Relaxed surfaces of MnFeB2 (Amm2)

Miller indices refer to the conventional cell with roughly a = 2.9 Å, b = 2.9 Å, c = 7.6 Å. A slab's termination, or an adsorbate's site, needn't be the most stable one. Unless it was free, the lattice is the bulk crystal's, which may come from another functional.

A (111) slab (8 B, 4 Fe and 4 Mn atoms, net moment 17.9 μB), relaxed in r2SCAN with the first 8 atoms held:
16
Lattice="4.1045 0 0 -1.0688 4.0259 0 0 0 21.0479" pbc="T T F"
B -1.024 4.022 5.944
Mn 0.055 2.117 6.041
Fe 2.067 0.512 6.529
B 2.106 2.679 6.478
B 3.021 1.867 7.9
Mn 0.038 0.01 8.065
Fe 0.968 2.412 8.477
B 2.078 0.552 8.639
B 1.968 3.763 9.91
Mn 3.081 1.902 10.084
Fe 0.984 0.28 10.461
B 1.038 2.437 10.65
B 1.946 1.639 12.109
Mn 1.987 3.815 12.065
Fe -0.094 2.207 12.398
B 0.949 0.289 12.596

A (111) slab with F added as an adsorbate (16 B, 1 F, 8 Fe and 8 Mn atoms, net moment 36 μB), relaxed in r2SCAN with the first 16 atoms held:
33
Lattice="3.0357 4.0259 0 -5.1734 4.0259 0 0 0 21.0479" pbc="T T F"
B -4.239 4.321 5.941
B -0.135 4.321 5.941
Fe -0.109 2.211 6.138
Fe -1.178 6.237 6.138
B -3.243 5.67 6.444
B 0.861 5.67 6.444
Mn -2.131 3.819 6.478
Mn 1.974 3.819 6.478
B -3.096 2.447 7.9
B 1.009 2.447 7.9
Fe -4.205 4.308 8.061
Fe -0.101 4.308 8.061
Mn -1.03 1.906 8.473
Mn -2.099 5.932 8.473
B -2.153 3.763 8.639
B 1.952 3.763 8.639
B -3.122 4.588 9.897
B 0.988 4.58 9.89
Fe -0.111 6.441 10.05
Fe 0.964 2.416 10.057
Mn -1.059 4.035 10.449
Mn 0.016 0.029 10.529
B -1.116 1.875 10.659
B -2.193 5.915 10.669
Fe -3.095 4.513 11.998
Fe 0.942 4.535 11.965
B -2.034 2.666 12.06
B -3.084 6.695 12.067
Mn 0.037 2.144 12.497
Mn -1.026 6.104 12.461
B -1.047 4.013 12.581
B -2.13 7.966 12.827
F -0.051 0.384 14.143

A (111) slab with F added as an adsorbate (16 B, 1 F, 8 Fe and 8 Mn atoms, net moment 36.1 μB), relaxed in r2SCAN with the first 16 atoms held:
33
Lattice="3.0357 4.0259 0 -5.1734 4.0259 0 0 0 21.0479" pbc="T T F"
B -5.129 4.022 5.944
B -1.024 4.022 5.944
Mn 0.055 2.117 6.041
Mn -1.014 6.143 6.041
B -1.998 2.679 6.478
Fe -3.106 4.538 6.529
Fe 0.998 4.538 6.529
B -3.067 6.705 6.478
B -1.084 1.867 7.9
B -2.153 5.893 7.9
Mn -5.135 4.036 8.065
Mn -1.03 4.036 8.065
Fe 0.968 2.412 8.477
Fe -0.101 6.438 8.477
B -3.096 4.578 8.639
B 1.009 4.578 8.639
B -2.136 3.758 9.897
B 1.979 3.757 9.903
Mn -1.023 1.904 10.076
Mn -2.092 5.927 10.089
Fe -0.072 4.303 10.438
Fe -4.181 4.297 10.504
B -3.071 2.437 10.649
B 1.039 2.425 10.637
Mn -2.071 3.823 12.026
Mn 1.967 3.84 12.035
B -3.246 5.678 12.05
B 0.893 5.677 12.078
Fe -0.096 2.241 12.368
Fe -1.161 6.179 12.424
B -0.096 4.331 12.602
B -4.274 4.439 12.828
F -4.014 3.885 14.084
